Relaxed surfaces of TiMnNi2O6 (R3)

Miller indices refer to the conventional cell with roughly a = 5.0 Å, c = 13.5 Å. A slab's termination, or an adsorbate's site, needn't be the most stable one. Unless it was free, the lattice is the bulk crystal's, which may come from another functional.

A (01-12) slab (3 Mn, 6 Ni, 18 O and 3 Ti atoms, net moment 1 μB), relaxed in r2SCAN+U with the first 10 atoms held:
30
Lattice="4.9831 0 0 0 5.3583 0 0 0 24.2482" pbc="T T F"
O 4.335 0.275 10.991
O 3.146 2.959 11.056
Ni 2.492 0.982 11.412
Ni 0 3.73 11.456
O 0.985 2.166 12.301
O 1.549 4.796 12.307
Ti 0 0.711 12.945
Mn 2.492 3.318 12.899
O 3.344 1.557 13.257
O 4.082 4.193 13.254
O 1.834 2.483 7.513
O 0.816 5.242 7.532
Ni 0.131 3.358 7.83
Ni 2.465 0.737 7.903
O 4.038 1.758 8.543
O 3.505 4.526 8.514
Mn 0.046 0.277 9.226
Ti 2.493 3.057 9.258
O 1.61 1.16 9.669
O 0.846 3.881 9.656
O 0.728 0.615 14.609
O 1.785 3.338 14.636
Ni 4.916 4.105 15.122
Ni 2.521 1.383 15.162
O 4.005 2.559 16.065
O 3.498 5.23 16.099
Ti 2.31 3.694 16.421
Mn 0.04 1.042 16.596
O 1.599 2.02 16.946
O 0.918 4.712 16.958

A (11-20) slab (5 Mn, 10 Ni, 30 O and 5 Ti atoms, net moment 3 μB), relaxed in r2SCAN+U with the first 16 atoms held:
50
Lattice="5.3583 0 0 0.7241 7.2814 0 0 0 26.5938" pbc="T T F"
O 5.276 1.743 11.439
O 3.875 3.945 11.637
O 2.166 6.629 11.769
O 4.796 6.635 12.333
O 1.152 3.942 12.375
O 2.592 1.678 12.628
Ni 0.689 2.143 13.276
Ti 3.028 3.632 13.276
Ni 0.982 5.741 13.276
Mn 3.318 7.227 13.276
O 2.959 5.384 13.931
O 0.833 0.304 14.128
O 4.483 2.989 14.261
O 1.754 2.995 14.825
O 3.469 0.301 14.867
O 5.633 5.319 15.119
O 4.81 6.704 7.408
O 1.22 3.927 7.49
O 2.59 1.706 7.7
Ni 0.659 2.121 8.317
Ni 0.899 5.737 8.267
Mn 3.497 7.261 8.328
Ti 2.756 3.563 8.391
O 2.972 5.414 8.816
O 0.78 0.288 9.09
O 4.498 2.989 9.274
O 1.759 2.974 9.9
O 3.448 0.306 9.963
O 5.636 5.329 10.139
Ni 3.331 2.099 10.811
Mn 5.587 3.587 10.787
Ni 3.717 5.779 10.761
Ti 0.74 7.265 10.757
Ti 6.064 7.261 15.748
Ni 3.285 2.104 15.79
Mn 5.639 3.594 15.785
Ni 3.755 5.781 15.765
O 5.269 1.763 16.428
O 3.893 3.945 16.575
O 2.148 6.564 16.602
O 1.092 3.988 17.449
O 4.87 6.575 17.384
O 2.523 1.755 17.777
Ti 3.191 3.583 18.247
Ni 1.098 5.814 18.164
Ni 0.578 2.069 18.277
Mn 3.267 7.179 18.324
O 2.765 5.338 18.911
O 0.799 0.201 18.972
O 4.496 2.989 19.194

A (10-14) slab (8 Mn, 16 Ni, 48 O and 8 Ti atoms, net moment 8 μB), relaxed in r2SCAN+U with the first 36 atoms held:
80
Lattice="7.3173 0 0 0 9.9663 0 0 0 25.4143" pbc="T T F"
O 3.779 4.131 10.716
O 3.779 9.114 10.716
O 0.112 0.901 10.76
O 0.112 5.884 10.76
Ni 5.595 0 11.042
Ni 5.595 4.983 11.042
Ni 1.886 0 11.106
Ni 1.886 4.983 11.106
Ti 3.384 2.492 11.528
Ti 3.384 7.475 11.528
Mn 6.99 2.492 11.595
Mn 6.99 7.475 11.595
O 5.12 1.837 11.77
O 1.396 3.14 11.768
O 5.12 6.82 11.77
O 1.396 8.123 11.768
O 2.623 0.943 12.732
O 6.281 3.998 12.682
O 2.623 5.926 12.732
O 6.281 8.982 12.682
O 7.173 1.639 13.382
O 3.506 3.392 13.426
O 7.173 6.623 13.382
O 3.506 8.376 13.426
Ni 1.671 2.492 13.708
Ni 1.671 7.475 13.708
Ni 5.279 2.492 13.772
Ni 5.279 7.475 13.772
Ti 6.778 0 14.194
Ti 6.778 4.983 14.194
Mn 3.066 0 14.261
Mn 3.066 4.983 14.261
O 4.79 0.648 14.434
O 1.196 4.329 14.436
O 4.79 5.631 14.434
O 1.196 9.312 14.436
O 6.73 4.11 7.41
O 3.065 5.918 7.483
O 0.271 6.836 8.022
O 4.048 8.356 8.041
O 0.511 1.693 8.102
O 3.979 3.391 8.131
Ni 5.857 2.65 8.339
Ni 2.201 7.42 8.298
Ni 2.206 2.603 8.442
Ni 5.725 7.5 8.521
Ti 7.258 5.146 8.668
O 5.442 0.64 8.824
Mn 3.579 4.97 8.913
O 1.707 9.312 8.907
Mn 3.627 9.906 8.872
Ti 0.044 0.255 8.976
O 1.736 4.373 9.101
O 5.298 5.672 9.124
O 2.901 1.514 9.975
O 2.864 6.529 10.027
O 6.539 3.403 10.104
O 6.53 8.453 10.073
O 2.401 1.506 15.291
O 2.302 6.453 15.333
O 6.022 8.425 15.348
O 5.912 3.516 15.425
O 6.987 0.837 16.138
O 3.327 9.197 16.09
O 3.146 4.151 16.25
O 6.853 5.904 16.196
Ni 1.274 4.931 16.378
Ni 4.952 5.129 16.376
Ni 5.153 9.924 16.448
Ni 1.481 0.079 16.541
Ti 2.87 7.512 16.728
Ti 3.117 2.293 16.837
Mn 6.545 2.479 16.775
Mn 6.723 7.655 16.923
O 4.858 1.809 17.264
O 0.437 3.513 17.336
O 4.154 6.561 17.435
O 1.187 8.008 17.393
O 2.126 1.387 17.912
O 5.783 8.734 17.861

A (11-26) slab (7 Mn, 14 Ni, 42 O and 7 Ti atoms, net moment 3.4 μB), relaxed in r2SCAN+U with the first 26 atoms held:
70
Lattice="7.3173 0 0 -3.3936 7.9359 0 0 0 26.5074" pbc="T T F"
O 5.85 1.096 11.137
Ti 0.521 1.787 11.146
Mn 4.127 1.765 11.083
O 3.684 6.084 11.166
O 4.566 3.543 11.335
O 0.024 3.223 12.239
O -1.137 5.565 12.372
Ni -0.662 7.539 12.44
Ni 2.946 7.518 12.38
O 0.916 0.516 12.461
O 3.684 1.39 12.84
O 2.457 4.338 12.811
Mn 0.733 5.007 12.757
Ti 4.444 5.03 12.82
O 1.173 6.786 13.009
O 3.948 6.465 13.913
O 6.181 0.871 14.046
Ni -0.662 2.846 14.115
Ni 2.946 2.824 14.055
O 4.839 3.758 14.135
Mn 0.733 0.313 14.431
Ti 4.444 0.336 14.494
O 0.29 4.633 14.514
O -0.937 7.581 14.485
O 1.173 2.092 14.684
O 3.948 1.771 15.587
O 4.968 4.112 6.798
Ni -1.224 5.516 7.432
O 2.035 2.634 7.688
O 0.605 5.052 7.847
O -0.416 7.379 7.774
Ti 3.827 3.318 7.859
O 2.297 7.211 8.834
Ni 2.432 1.002 8.924
Mn 1.247 3.81 8.893
O 3.114 4.646 8.906
O 4.397 1.988 9.024
Ni 6.177 1.152 9.093
Ti 0.562 6.685 9.137
O -1.637 5.687 9.338
Mn 4.02 6.498 9.337
O 0.648 0.386 9.527
O -0.232 2.899 9.466
O 0.904 5.086 10.39
O 3.415 0.022 10.514
O 2.201 2.432 10.533
Ni -1.029 4.332 10.689
Ni 2.79 4.366 10.879
O 1.471 6.954 15.642
O 2.814 4.115 15.699
Ni -0.421 6.067 15.764
Ni 3.301 6.087 15.816
Mn 4.648 3.552 16.098
O -0.896 2.83 16.222
O -3.117 7.881 16.177
Ti 1.058 3.544 16.296
O -2.2 5.328 16.37
O 0.595 5.031 17.262
O 1.522 2.231 17.448
Ni -0.393 1.367 17.465
Ni 3.382 1.404 17.52
O -0.531 7.463 17.513
O 4.179 3.127 17.816
O 3.012 6.066 17.848
Mn 1.279 6.773 17.753
O 5.124 0.666 17.959
Ti -2.357 6.879 18.029
O 0.326 0.371 18.831
Ni 3.747 4.597 18.839
O -2.152 5.692 19.323
